Relaxed structures from a DFT study of an O vacancy near the interface of Al2O3 on Si(001)

They can include metastable forms and reference structures, such as a clean host or a free molecule. Learned potentials proposed many of the starting structures, and made any amorphous part.

A periodic cell (Al54H4O92Si104), relaxed in r2SCAN:
254
Lattice="10.8885 0 0 0 10.8885 0 0.0498 0.3116 31.9149" pbc="T T T"
O 1.431 4.225 0.04
O 4.015 7.079 0.112
Si 8.354 2.568 0.547
Si 0.22 5.281 0.527
Si 5.091 5.911 0.537
Si 5.989 10.413 0.496
Si 7.719 8.746 0.642
Si 10.678 0.43 0.682
Si 2.545 3.173 0.698
Si 3.028 8.239 0.73
Si 6.849 1.324 1.838
Si 1.363 6.946 1.812
Si 6.787 6.96 1.847
Si 9.545 4.154 1.875
Si 9.476 9.683 1.882
Si 1.413 1.534 1.961
Si 4.088 4.327 1.982
Si 4.299 9.665 2.008
Si 2.822 0.139 3.237
Si 5.495 2.823 3.152
Si 8.185 5.574 3.167
Si 0.013 8.299 3.175
Si 8.187 0.122 3.347
Si 10.874 2.841 3.323
Si 2.689 5.643 3.313
Si 5.525 8.254 3.381
Si 6.835 4.2 4.547
Si 4.135 1.523 4.601
Si 1.362 4.231 4.645
Si 9.537 6.942 4.565
Si 1.397 9.658 4.554
Si 9.544 1.485 4.684
Si 4.085 6.943 4.677
Si 6.863 9.628 4.711
Si 0.049 0.109 5.967
Si 5.467 0.142 5.991
Si 2.748 2.858 5.969
Si 8.17 2.872 5.983
Si 5.469 5.543 5.953
Si 10.888 5.596 5.975
Si 2.726 8.319 5.984
Si 8.225 8.267 6.018
Si 1.391 1.482 7.335
Si 4.109 4.208 7.329
Si 9.537 4.227 7.342
Si 1.375 6.948 7.344
Si 6.825 6.904 7.34
Si 9.586 9.65 7.346
Si 4.09 9.667 7.346
Si 6.826 1.501 7.357
Si 2.732 0.122 8.712
Si 8.21 0.125 8.693
Si 10.897 2.842 8.689
Si 5.452 2.862 8.702
Si 2.752 5.571 8.684
Si 8.185 5.569 8.717
Si 0.033 8.305 8.716
Si 5.459 8.286 8.69
Si 4.095 1.491 10.044
Si 1.375 4.211 10.036
Si 6.841 9.647 10.045
Si 9.546 1.484 10.089
Si 6.826 4.205 10.069
Si 4.111 6.917 10.068
Si 9.542 6.96 10.057
Si 1.372 9.656 10.096
Si 5.496 0.157 11.373
Si 2.711 2.825 11.392
Si 8.152 2.833 11.444
Si 5.51 5.583 11.442
Si 10.904 5.591 11.381
Si 2.736 8.27 11.42
Si 8.185 8.297 11.444
Si 10.889 0.115 11.478
Si 4.136 4.148 12.694
Si 9.509 4.264 12.722
Si 4.152 9.662 12.675
Si 1.368 1.494 12.816
Si 6.808 1.463 12.847
Si 1.355 6.915 12.788
Si 6.876 6.936 12.856
Si 9.493 9.657 12.86
Si 2.798 5.496 14.003
Si 10.806 2.915 14.077
Si 5.509 8.4 14.098
Si 2.823 10.968 14.06
Si 5.403 2.822 14.175
Si 8.239 5.544 14.244
Si 10.847 8.251 14.18
Si 8.118 11.004 14.287
Si 4.12 6.956 15.251
Si 1.425 4.168 15.361
Si 1.397 9.662 15.379
Si 9.454 1.63 15.55
Si 6.763 4.182 15.546
Si 4.109 1.388 15.566
Si 9.567 6.914 15.704
Si 6.71 9.678 15.719
Si 0.441 0.603 16.441
Si 2.174 2.26 16.544
Si 2.643 8.117 16.607
Si 5.648 5.911 16.665
Si 0.506 5.779 16.764
Si 7.857 2.691 17.039
Si 7.937 8.104 17.023
Si 5.461 0.278 17.225
O 1.552 6.998 17.189
O 6.811 6.906 17.334
O 6.885 1.333 17.565
H 4.839 5.389 17.784
O 3.587 8.694 17.771
H 0.174 0.325 17.883
O 2.229 2.362 18.215
O 0.455 5.009 18.216
O 8.517 8.762 18.388
O 8.161 3.266 18.507
Al 1.727 0.869 19.293
Al 1.154 3.629 19.251
O 1.584 10.046 19.323
Al 7.205 1.008 19.355
Al 3.719 8.358 19.451
O 8.896 0.629 19.619
O 2.59 4.692 19.562
O 5.411 7.652 19.633
Al 1.207 6.07 19.717
O 0.458 2.057 19.76
O 5.545 4.682 19.832
O 7.951 5.659 19.821
Al 8.687 9.673 19.901
Al 6.295 6.214 19.999
O 2.276 7.502 20.017
Al 7.52 3.818 20.147
O 10.715 7.224 20.06
O 6.851 10.28 20.167
O 6.506 2.238 20.343
Al 4.627 0.31 20.447
Al 0.889 8.796 20.363
O 3.047 1.113 20.473
Al 3.988 4.446 20.56
O 0.379 4.691 20.586
Al 9.908 1.648 20.66
Al 9.124 6.704 20.651
O 4.335 9.509 20.655
O 10.204 9.647 20.812
Al 6.054 8.804 20.921
O 8.066 8.204 21.043
O 9.043 3.147 21.109
O 4.211 3.086 21.657
O 6.171 6.603 21.777
O 6.952 4.058 22.048
O 3.463 5.53 21.973
O 5.235 0.76 22.057
O 10.6 0.955 22.118
Al 2.931 1.908 22.062
Al 10.456 4.56 22.115
O 1.409 9.206 22.115
Al 5.883 2.514 22.15
O 9.095 5.76 22.182
O 1.633 3.123 22.361
Al 10.689 10.037 22.54
Al 4.708 6.491 22.735
O 6.268 9.192 22.701
O 7.419 1.698 22.942
Al 8.387 3.146 22.928
Al 2.225 4.68 22.945
Al 8.214 8.479 22.882
O 0.768 5.652 23.036
Al 6.717 10.967 23.009
Al 7.249 5.599 23.079
O 4.03 7.992 23.236
O 10.006 8.297 23.151
O 2.202 0.902 23.293
O 8.397 10.237 23.309
Al 0.535 1.949 23.422
O 10.139 3.268 23.361
Al 2.456 8.764 23.412
O 7.667 7.176 23.946
O 5.318 2.735 24.012
O 5.517 5.579 23.98
Al 0.042 7.014 23.951
O 8.006 4.373 24.27
Al 4.988 9.196 24.291
O 10.872 10.684 24.296
O 3.017 4.163 24.418
O 1.496 7.841 24.583
O 5.764 10.826 24.564
Al 4.774 4.226 24.719
O 3.212 9.769 24.713
Al 9.231 10.449 24.881
Al 2.067 0.425 25.045
Al 5.045 1.414 25.118
O 1.025 2.1 25.226
O 10.276 6.16 25.348
Al 8.893 5.068 25.584
Al 7.417 7.681 25.643
O 5.725 8.286 25.64
O 3.402 1.564 25.674
O 8.595 9.024 25.729
Al 2.324 3.162 25.832
O 8.596 0.598 26.193
Al 2.016 8.443 26.214
O 7.732 6.093 26.433
O 4.508 4.343 26.493
O 1.863 4.909 26.548
O 1.459 10.22 26.469
O 5.863 1.995 26.584
O 9.886 4.218 26.799
O 3.485 7.435 26.759
Al 0.297 5.741 26.911
Al 3.403 5.701 27.067
Al 7.366 1.357 27.163
O 0.813 7.516 27.187
Al 5.202 8.107 27.418
Al 8.243 9.74 27.383
O 2.739 2.884 27.729
Al 4.731 2.864 27.695
O 7.251 8.28 27.682
Al 0.426 10.843 27.774
Al 9.683 2.968 27.982
O 9.949 9.713 27.985
O 7.969 2.644 28.156
Al 7.621 6.578 28.165
O 7.064 10.881 28.215
O 10.633 1.514 28.329
O 5.661 6.532 28.259
O 4.69 9.427 28.368
O 9.444 6.878 28.524
Al 10.656 8.117 28.494
O 0.521 5.218 28.677
O 4.434 1.352 28.786
O 3.325 5.271 28.848
Al 1.913 4.186 28.869
Al 2.705 1.536 28.954
O 5.611 3.773 28.963
O 1.81 10.931 28.958
Al 5.459 10.75 29.119
O 7.965 5.215 29.286
Al 5.01 5.396 29.422
Al 7.297 3.624 29.522
Al 9.816 5.398 29.614
O 9.902 3.504 29.673
O 1.645 2.689 29.892
O 0.585 8.563 29.895
Al 10.85 2.07 30.183
Al 1.403 9.932 30.396
O 5.701 10.9 30.839
O 0.381 0.419 31.031
O 5.528 5.555 31.039
O 7.532 3.146 31.146
O 10.287 6.004 31.164
H 8.185 8.679 31.171
H 3.41 2.858 31.535
O 2.617 9.615 31.526
O 9.778 1.98 31.882

A periodic cell (Al54H4O92Si104), relaxed in r2SCAN:
254
Lattice="10.8885 0 0 0 10.8885 0 0.0498 0.3116 31.9149" pbc="T T T"
O 1.47 4.23 0.004
O 4.049 7.071 0.088
Si 8.378 2.564 0.548
Si 0.258 5.28 0.518
Si 5.117 5.899 0.529
Si 6.018 10.422 0.478
Si 7.744 8.747 0.621
Si 10.705 0.419 0.678
Si 2.577 3.174 0.682
Si 3.062 8.236 0.702
Si 6.879 1.318 1.837
Si 1.401 6.945 1.798
Si 6.82 6.954 1.826
Si 1.445 1.532 1.944
Si 9.584 4.147 1.865
Si 9.504 9.672 1.87
Si 4.116 4.321 1.976
Si 4.329 9.662 1.986
Si 5.526 2.819 3.146
Si 2.855 0.135 3.221
Si 8.22 5.57 3.152
Si 0.046 8.292 3.164
Si 8.221 0.113 3.34
Si 0.022 2.834 3.314
Si 2.721 5.641 3.305
Si 5.557 8.248 3.361
Si 6.871 4.195 4.536
Si 1.431 9.652 4.541
Si 4.168 1.515 4.59
Si 1.398 4.225 4.636
Si 9.572 6.934 4.554
Si 9.582 1.476 4.676
Si 4.122 6.938 4.665
Si 6.897 9.617 4.698
Si 5.507 5.538 5.944
Si 0.087 0.1 5.96
Si 5.504 0.133 5.976
Si 2.785 2.851 5.96
Si 8.207 2.866 5.972
Si 0.034 5.588 5.965
Si 2.762 8.314 5.973
Si 8.26 8.258 6.008
Si 1.431 1.473 7.328
Si 6.863 1.491 7.345
Si 4.149 4.2 7.32
Si 9.575 4.219 7.333
Si 1.413 6.938 7.332
Si 6.863 6.896 7.333
Si 9.624 9.639 7.338
Si 4.131 9.659 7.332
Si 2.779 0.113 8.703
Si 8.249 0.117 8.682
Si 0.048 2.834 8.68
Si 5.494 2.852 8.694
Si 2.789 5.562 8.674
Si 8.225 5.56 8.71
Si 0.072 8.292 8.709
Si 5.497 8.28 8.68
Si 4.138 1.482 10.041
Si 1.416 4.2 10.029
Si 6.881 9.639 10.035
Si 9.587 1.474 10.079
Si 6.87 4.191 10.062
Si 4.149 6.909 10.057
Si 9.585 6.946 10.054
Si 1.421 9.643 10.081
Si 5.545 0.151 11.371
Si 2.752 2.816 11.389
Si 8.199 2.822 11.442
Si 0.056 5.572 11.383
Si 5.547 5.571 11.424
Si 2.776 8.256 11.417
Si 8.226 8.288 11.433
Si 0.054 10.993 11.455
Si 4.178 4.141 12.686
Si 9.56 4.242 12.736
Si 4.196 9.652 12.662
Si 1.406 1.481 12.812
Si 6.861 1.457 12.85
Si 1.392 6.898 12.791
Si 6.914 6.917 12.836
Si 9.552 9.652 12.831
Si 2.84 5.479 14.008
Si 2.868 10.962 14.047
Si 10.855 2.887 14.105
Si 5.561 8.388 14.074
Si 5.443 2.819 14.168
Si 8.27 5.529 14.235
Si 10.869 8.235 14.172
Si 8.205 10.997 14.267
Si 4.168 6.949 15.238
Si 1.484 4.138 15.386
Si 1.44 9.637 15.351
Si 4.187 1.35 15.547
Si 6.811 4.171 15.549
Si 9.5 1.616 15.604
Si 9.58 6.9 15.706
Si 6.797 9.671 15.652
Si 0.518 0.578 16.445
Si 2.262 2.225 16.569
Si 2.665 8.083 16.587
Si 5.679 5.899 16.66
Si 0.515 5.757 16.753
Si 7.944 8.099 17.039
Si 7.88 2.7 17.094
Si 5.553 0.199 17.153
O 1.565 6.972 17.177
O 6.791 6.922 17.399
O 6.896 1.377 17.603
H 4.842 5.347 17.742
O 3.568 8.671 17.766
H 0.311 0.245 17.902
O 0.408 5.015 18.225
O 2.273 2.322 18.252
O 8.517 8.767 18.406
O 8.184 3.384 18.514
Al 1.124 3.618 19.203
Al 1.689 0.844 19.287
Al 6.994 0.937 19.424
O 1.775 9.968 19.409
O 2.552 4.699 19.525
Al 3.526 8.553 19.478
O 0.364 2.055 19.649
O 8.763 0.662 19.669
Al 1.169 6.053 19.724
O 5.285 7.793 19.695
O 5.498 4.8 19.83
O 7.891 5.724 19.841
Al 8.63 9.686 19.927
Al 6.24 6.354 19.962
Al 7.467 3.883 20.132
O 10.683 7.21 20.101
O 2.214 7.491 20.057
O 6.847 10.227 20.249
O 6.495 2.317 20.348
Al 0.86 8.758 20.378
Al 3.947 4.529 20.527
Al 9.825 1.707 20.603
O 0.4 4.66 20.623
O 2.755 1.152 20.671
Al 9.082 6.717 20.678
O 10.238 9.701 20.764
O 4.114 9.47 20.924
Al 5.867 8.938 20.964
O 8.132 8.217 21.094
O 9.049 3.231 21.165
O 4.119 3.158 21.631
Al 3.656 10.924 21.687
O 6.135 6.648 21.777
O 3.369 5.572 21.977
O 5.205 0.736 22.128
O 10.619 1.029 22.051
Al 2.721 2.206 22.07
Al 5.805 2.502 22.074
O 6.881 4.096 22.05
Al 10.372 4.504 22.107
O 9.054 5.771 22.213
O 1.441 9.3 22.171
Al 10.656 10.107 22.494
O 1.408 3.181 22.562
Al 4.664 6.503 22.704
O 6.206 9.196 22.754
O 7.365 1.711 22.93
Al 8.195 8.502 22.88
Al 8.245 3.201 22.955
Al 2.128 4.773 22.996
Al 6.681 10.979 23.009
O 0.659 5.687 23.059
Al 7.195 5.65 23.07
O 2.706 0.781 23.162
O 10.01 8.394 23.19
O 3.994 7.966 23.316
O 8.361 10.266 23.29
O 9.962 3.285 23.49
Al 2.411 8.684 23.481
Al 0.212 1.932 23.558
O 5.297 2.776 23.98
O 5.473 5.635 23.975
Al 10.835 7.035 23.976
O 7.668 7.211 23.967
O 10.782 10.912 24.214
O 7.883 4.421 24.302
Al 5.006 9.169 24.339
O 3.012 4.183 24.385
O 1.427 7.82 24.628
O 5.765 10.82 24.613
Al 4.769 4.26 24.695
O 3.193 9.724 24.764
Al 9.173 10.506 24.863
Al 2.219 0.455 25.022
Al 5.097 1.458 25.091
O 1.148 2.055 25.119
O 10.205 6.188 25.381
Al 8.841 5.062 25.595
O 3.467 1.593 25.708
Al 7.424 7.693 25.67
O 5.727 8.275 25.686
O 8.57 9.082 25.736
Al 2.357 3.203 25.82
O 8.621 0.683 26.171
Al 1.999 8.461 26.235
O 1.421 10.259 26.404
O 4.456 4.346 26.474
O 1.83 4.939 26.484
O 7.708 6.103 26.461
O 5.9 2.057 26.56
O 9.864 4.202 26.785
O 3.466 7.446 26.777
Al 0.268 5.752 26.912
Al 3.355 5.709 27.062
Al 7.379 1.389 27.158
O 0.801 7.531 27.205
Al 5.186 8.102 27.445
Al 8.239 9.743 27.41
O 2.694 2.902 27.719
Al 4.726 2.871 27.668
O 7.27 8.284 27.715
Al 0.416 10.858 27.749
Al 9.677 2.979 28.001
O 9.947 9.722 27.991
O 7.969 2.646 28.194
Al 7.617 6.58 28.191
O 7.057 10.898 28.184
O 10.638 1.525 28.32
O 5.657 6.544 28.284
O 4.686 9.436 28.378
O 9.451 6.868 28.528
Al 10.647 8.123 28.515
O 4.424 1.36 28.744
O 0.521 5.205 28.661
O 3.303 5.272 28.841
Al 2.694 1.532 28.926
O 5.597 3.78 28.945
Al 1.901 4.176 28.922
O 1.809 10.917 28.921
Al 5.459 10.767 29.11
O 7.969 5.213 29.301
Al 4.99 5.396 29.422
Al 7.273 3.633 29.541
Al 9.821 5.394 29.625
O 9.926 3.508 29.686
O 1.655 2.664 29.905
O 0.579 8.563 29.911
Al 10.853 2.06 30.194
Al 1.421 9.929 30.381
O 5.726 10.935 30.82
O 0.405 0.411 31.021
O 5.535 5.524 31.032
H 8.212 8.683 31.148
O 7.545 3.145 31.152
O 10.318 6.009 31.159
H 3.449 2.867 31.517
O 2.66 9.604 31.482
O 9.796 1.966 31.87

A periodic cell (Al54H4O92Si104), relaxed in r2SCAN:
254
Lattice="10.8885 0 0 0 10.8885 0 0.0498 0.3116 31.9149" pbc="T T T"
O 1.425 4.224 0.034
O 4.013 7.078 0.109
Si 8.35 2.57 0.55
Si 0.215 5.28 0.524
Si 5.094 5.916 0.541
Si 5.99 10.406 0.5
Si 7.72 8.741 0.639
Si 10.674 0.431 0.678
Si 2.542 3.172 0.689
Si 3.026 8.237 0.731
Si 6.849 1.319 1.837
Si 1.362 6.941 1.808
Si 6.789 6.958 1.848
Si 9.545 4.15 1.875
Si 9.477 9.679 1.875
Si 1.414 1.53 1.952
Si 4.088 4.322 1.972
Si 4.299 9.658 2.009
Si 5.494 2.818 3.145
Si 2.821 0.133 3.23
Si 8.184 5.568 3.165
Si 0.013 8.294 3.17
Si 8.189 0.114 3.343
Si 10.876 2.833 3.317
Si 2.689 5.634 3.306
Si 5.526 8.247 3.38
Si 6.835 4.19 4.541
Si 1.398 9.649 4.547
Si 4.136 1.514 4.591
Si 1.365 4.221 4.637
Si 9.539 6.934 4.559
Si 9.549 1.475 4.678
Si 4.087 6.931 4.671
Si 6.867 9.619 4.705
Si 5.471 5.531 5.947
Si 0.052 0.097 5.962
Si 5.469 0.131 5.978
Si 2.751 2.847 5.96
Si 8.172 2.861 5.974
Si 10.89 5.585 5.964
Si 2.728 8.308 5.975
Si 8.227 8.255 6.011
Si 1.397 1.469 7.327
Si 6.828 1.485 7.344
Si 4.113 4.193 7.32
Si 9.541 4.214 7.331
Si 1.379 6.934 7.332
Si 6.828 6.891 7.332
Si 9.589 9.634 7.338
Si 4.095 9.655 7.332
Si 2.74 0.106 8.701
Si 8.211 0.109 8.679
Si 5.456 2.843 8.689
Si 10.901 2.828 8.677
Si 2.753 5.555 8.671
Si 8.19 5.554 8.706
Si 0.037 8.286 8.705
Si 5.462 8.274 8.677
Si 4.103 1.472 10.035
Si 1.379 4.195 10.025
Si 4.114 6.901 10.05
Si 9.551 6.939 10.049
Si 6.845 9.631 10.033
Si 9.549 1.465 10.072
Si 6.834 4.181 10.051
Si 1.379 9.638 10.078
Si 5.506 0.141 11.367
Si 2.714 2.805 11.377
Si 8.16 2.811 11.429
Si 0.02 5.568 11.378
Si 5.515 5.56 11.411
Si 2.738 8.249 11.403
Si 8.193 8.278 11.428
Si 10.893 10.982 11.453
Si 4.143 4.133 12.668
Si 9.518 4.229 12.718
Si 4.156 9.636 12.652
Si 6.826 1.447 12.841
Si 1.365 1.47 12.794
Si 1.359 6.897 12.781
Si 6.885 6.899 12.823
Si 9.506 9.638 12.841
Si 2.807 5.473 13.985
Si 2.818 10.948 14.026
Si 5.402 2.808 14.148
Si 10.817 2.882 14.08
Si 5.521 8.358 14.052
Si 8.246 5.518 14.228
Si 10.843 8.227 14.175
Si 8.141 10.976 14.275
Si 4.134 6.931 15.226
Si 1.445 4.142 15.35
Si 1.405 9.637 15.358
Si 4.132 1.343 15.509
Si 6.749 4.186 15.531
Si 9.478 1.598 15.574
Si 9.567 6.875 15.703
Si 6.719 9.629 15.652
Si 0.488 0.58 16.464
Si 2.22 2.242 16.525
Si 2.66 8.089 16.578
Si 5.638 5.908 16.679
Si 0.528 5.751 16.76
Si 7.785 2.631 16.986
Si 7.932 8.081 17.009
Si 5.442 11.054 17.135
O 1.566 6.979 17.183
O 6.89 1.226 17.435
O 6.773 6.916 17.397
O 3.602 8.681 17.725
H 4.813 5.361 17.774
H 0.306 0.281 17.925
O 2.269 2.373 18.197
O 0.497 4.991 18.222
O 8.563 8.748 18.347
O 7.907 3.066 18.57
Al 7.31 1.139 19.239
Al 1.851 0.895 19.321
Al 1.216 3.631 19.268
Al 3.522 8.743 19.448
O 1.867 10.018 19.423
O 8.986 0.657 19.504
O 2.635 4.714 19.593
Al 1.256 6.097 19.71
O 0.537 2.047 19.796
O 5.605 4.727 19.847
O 7.94 5.697 19.776
O 5.303 7.76 19.771
Al 8.725 9.707 19.84
Al 6.285 6.343 19.988
O 2.285 7.566 20.035
Al 7.418 3.915 20.138
O 10.739 7.233 20.056
O 6.981 10.355 20.084
O 6.135 1.991 20.24
Al 0.911 8.792 20.395
Al 4.815 0.708 20.498
O 3.129 1.316 20.475
O 4.424 9.879 20.497
Al 9.932 1.645 20.619
Al 4.037 4.506 20.598
O 0.403 4.703 20.589
Al 9.127 6.731 20.609
Al 5.996 9.046 20.806
O 10.274 9.718 20.753
O 8.892 3.043 20.991
O 8.136 8.235 21.003
O 4.243 3.201 21.779
O 6.246 6.548 21.792
O 6.931 4.03 22.014
O 3.496 5.618 21.979
O 10.56 0.989 22.14
Al 2.984 1.96 22.118
Al 10.544 4.695 22.146
O 9.107 5.765 22.135
O 1.419 9.226 22.135
O 5.139 0.857 22.271
Al 5.847 2.569 22.343
O 1.686 3.195 22.392
Al 10.702 10.07 22.54
O 6.275 9.266 22.614
Al 4.769 6.561 22.722
Al 8.416 3.161 22.823
Al 8.2 8.513 22.824
O 7.416 1.727 22.95
Al 2.293 4.749 22.967
Al 7.267 5.621 23.059
O 0.83 5.74 23.053
O 10.01 8.33 23.122
Al 6.719 11 23.064
O 10.157 3.333 23.239
O 4.06 8.057 23.221
O 2.154 0.937 23.268
O 8.394 10.255 23.341
Al 0.556 2.031 23.37
Al 2.47 8.792 23.428
O 7.681 7.215 23.92
O 5.533 5.624 23.993
Al 0.052 7.084 23.971
O 5.368 2.797 24.137
O 8.041 4.391 24.212
Al 4.972 9.243 24.318
O 10.9 10.658 24.316
O 3.045 4.218 24.454
O 1.51 7.884 24.608
O 5.796 10.835 24.634
O 3.213 9.822 24.705
Al 4.794 4.3 24.784
Al 9.25 10.44 24.898
Al 1.996 0.441 25.018
Al 5.019 1.418 25.16
O 0.989 2.158 25.189
O 10.28 6.179 25.335
O 3.356 1.582 25.641
Al 8.892 5.083 25.557
Al 7.42 7.696 25.62
O 5.723 8.296 25.631
Al 2.311 3.181 25.826
O 8.617 9.017 25.751
O 8.591 0.593 26.203
Al 2.009 8.465 26.247
O 7.726 6.104 26.409
O 4.52 4.381 26.545
O 1.45 10.24 26.482
O 5.826 1.977 26.636
O 1.858 4.923 26.569
O 9.875 4.231 26.782
O 3.48 7.457 26.773
Al 0.285 5.753 26.914
Al 3.395 5.725 27.099
Al 7.354 1.353 27.171
O 0.803 7.527 27.198
Al 5.211 8.122 27.42
Al 8.239 9.743 27.395
O 2.738 2.89 27.731
Al 4.72 2.879 27.734
O 7.236 8.286 27.683
Al 0.415 10.851 27.791
Al 9.673 2.981 27.969
O 9.941 9.721 28.009
O 7.958 2.657 28.143
Al 7.611 6.581 28.15
O 7.064 10.885 28.234
O 10.624 1.527 28.321
O 5.65 6.538 28.258
O 4.685 9.447 28.356
O 9.433 6.883 28.515
Al 10.645 8.123 28.508
O 0.504 5.223 28.678
O 4.417 1.363 28.821
Al 1.901 4.196 28.87
O 3.313 5.282 28.873
Al 2.689 1.543 28.964
O 5.606 3.781 28.991
O 1.8 10.934 28.968
Al 5.451 10.761 29.128
O 7.956 5.222 29.274
Al 5.008 5.407 29.435
Al 7.298 3.629 29.525
Al 9.802 5.405 29.613
O 9.882 3.51 29.666
O 1.624 2.699 29.888
O 0.583 8.559 29.905
Al 10.831 2.078 30.183
Al 1.396 9.933 30.404
O 5.698 10.894 30.845
O 0.369 0.421 31.026
O 5.544 5.572 31.043
O 7.53 3.153 31.148
O 10.277 6.004 31.163
H 8.18 8.672 31.166
H 3.404 2.859 31.521
O 2.613 9.618 31.53
O 9.774 1.984 31.877
